Relaxed surfaces of Sr2LaGa11O20 (Cm)

Miller indices refer to the conventional cell with roughly a = 15.5 Å, b = 11.8 Å, c = 5.2 Å, beta = 108.4°. A slab's termination, or an adsorbate's site, needn't be the most stable one. Unless it was free, the lattice is the bulk crystal's, which may come from another functional.

A (010) slab (22 Ga, 2 La, 40 O and 4 Sr atoms), relaxed in r2SCAN+rVV10 with the first 26 atoms held:
68
Lattice="5.0747 0 0 -0.4108 14.4535 0 0 0 27.2985" pbc="T T F"
O 3.888 9.301 12.109
O 0.765 11.644 12.094
Ga 0.003 1.114 12.34
Ga -0.114 5.215 12.315
O 0.491 6.925 12.303
Ga 2.293 10.405 12.282
O 4.025 13.846 12.327
O 1.838 0.978 12.382
O 3.118 5.278 12.359
Ga -0.094 8.371 13.23
Ga 4.663 12.403 13.27
O 4.193 2.082 13.632
O 0.784 4.25 13.616
O 1.45 9.309 13.667
O 3.116 11.477 13.683
Ga 2.331 5.176 14.028
Ga 2.649 1.144 14.069
O 4.17 8.205 14.916
O 0.375 12.505 14.94
Ga -0.038 3.178 15.017
O 1.693 6.619 14.971
Ga 2.335 8.341 14.958
Ga 2.218 12.442 14.984
O 2.823 14.151 14.995
O 1.556 2.074 15.19
O 3.507 4.417 15.204
O 3.857 11.082 7.621
O 1.58 9.228 7.822
Ga -0.102 9.66 7.921
O 0.057 2.853 8.229
Ga 4.588 12.383 8.732
O 3.994 14.054 8.931
Ga 0.124 1.279 9.133
Ga 2.459 10.354 9.053
O 1.212 11.874 9.122
Ga 4.648 4.254 9.19
O 3.089 5.014 9.337
O 4.029 9.085 9.379
O 1.86 0.945 9.543
O 3.615 11.531 10.293
Sr 2.325 6.949 10.518
La 2.194 13.682 10.648
O 0.572 4.783 10.652
O 1.567 9.582 10.702
O 4.508 1.896 10.795
Sr 2.285 3.062 10.796
Ga -0.176 10.24 10.819
Ga 2.567 3.014 16.48
O 1.765 9.122 16.503
Sr 4.617 10.289 16.503
O 4.309 2.355 16.596
O 2.904 12.009 16.646
La -0.138 6.455 16.65
Sr 4.657 14.175 16.781
O 1.284 4.304 17.005
O 4.191 8.171 17.756
O 1.697 1.858 17.919
O 0.346 12.241 17.961
Ga 1.906 11.481 18.108
Ga 0.127 3.127 18.246
O 3.955 4.647 18.177
Ga 2.456 8.506 18.165
O 1.662 6.827 18.367
Ga 2.256 5.157 18.567
O 2.389 10.08 19.07
Ga 2.64 2.434 19.377
O 4.323 2.001 19.477
O 1.525 3.855 19.677

A (010) slab (33 Ga, 3 La, 60 O and 6 Sr atoms), relaxed in r2SCAN+rVV10 with the first 42 atoms held:
102
Lattice="5.0747 0 0 -0.4108 14.4535 0 0 0 33.1105" pbc="T T F"
Ga -0.094 8.371 13.23
Ga 4.663 12.403 13.27
O 4.193 2.082 13.632
O 0.784 4.25 13.616
O 1.45 9.309 13.667
O 3.116 11.477 13.683
Ga 2.331 5.176 14.028
Ga 2.649 1.144 14.069
O 4.17 8.205 14.916
O 0.375 12.505 14.94
Ga -0.038 3.178 15.017
O 1.693 6.619 14.971
Ga 2.335 8.341 14.958
Ga 2.218 12.442 14.984
O 2.823 14.151 14.995
O 1.556 2.074 15.19
O 3.507 4.417 15.204
Sr 0.133 0.059 16.555
O 4.16 2.258 16.555
Ga 2.515 3.204 16.555
O 0.882 4.216 16.555
La -0.137 6.321 16.555
O 1.703 8.939 16.555
Sr -0.189 10.489 16.555
O 2.675 11.63 16.555
O 1.556 2.074 17.921
O 3.507 4.417 17.906
Ga -0.038 3.178 18.094
O 1.693 6.619 18.139
Ga 2.218 12.442 18.127
O 2.823 14.151 18.115
O 4.17 8.205 18.194
Ga 2.335 8.341 18.152
O 0.375 12.505 18.171
Ga 2.649 1.144 19.042
Ga 2.331 5.176 19.082
O 1.45 9.309 19.444
O 3.116 11.477 19.428
O 4.193 2.082 19.479
O 0.784 4.25 19.495
Ga 4.663 12.403 19.84
Ga -0.094 8.371 19.881
O 3.877 11.049 7.598
O 1.605 9.168 7.878
Ga -0.068 9.655 7.942
O 0.082 2.826 8.202
Ga 4.578 12.372 8.707
O 4 14.05 8.92
Ga 0.14 1.266 9.128
Ga 2.483 10.318 9.092
O 1.19 11.818 9.129
Ga 4.652 4.199 9.19
O 3.091 4.949 9.367
O 4.062 9.079 9.407
O 1.864 0.935 9.594
O 3.629 11.542 10.253
Sr 2.297 6.93 10.446
O 0.593 4.812 10.615
O 1.592 9.561 10.74
La 2.176 13.64 10.657
O 4.533 1.939 10.784
Ga -0.144 10.275 10.812
Sr 2.277 3.055 10.874
O 0.793 11.618 12.079
O 3.931 9.426 12.161
Ga -0.015 1.113 12.319
Ga -0.112 5.245 12.259
O 0.483 6.984 12.253
O 4.062 13.821 12.263
O 3.14 5.317 12.384
Ga 2.267 10.365 12.365
O 1.811 0.923 12.453
O 1.811 0.923 20.657
O 3.14 5.317 20.727
Ga 2.267 10.365 20.746
Ga -0.015 1.113 20.791
O 4.062 13.821 20.847
Ga -0.112 5.245 20.851
O 0.483 6.984 20.858
O 3.931 9.426 20.949
O 0.793 11.618 21.032
Sr 2.277 3.055 22.236
O 4.533 1.939 22.327
Ga -0.144 10.275 22.299
O 1.592 9.561 22.37
O 0.593 4.812 22.496
La 2.176 13.64 22.454
Sr 2.297 6.93 22.664
O 3.629 11.542 22.857
O 1.864 0.935 23.517
O 3.091 4.949 23.743
O 4.062 9.079 23.703
Ga 4.652 4.199 23.921
Ga 0.14 1.266 23.982
Ga 2.483 10.318 24.019
O 1.19 11.818 23.981
O 4 14.05 24.191
Ga 4.578 12.372 24.403
O 0.082 2.826 24.908
O 1.605 9.168 25.232
Ga -0.068 9.655 25.168
O 3.877 11.049 25.512
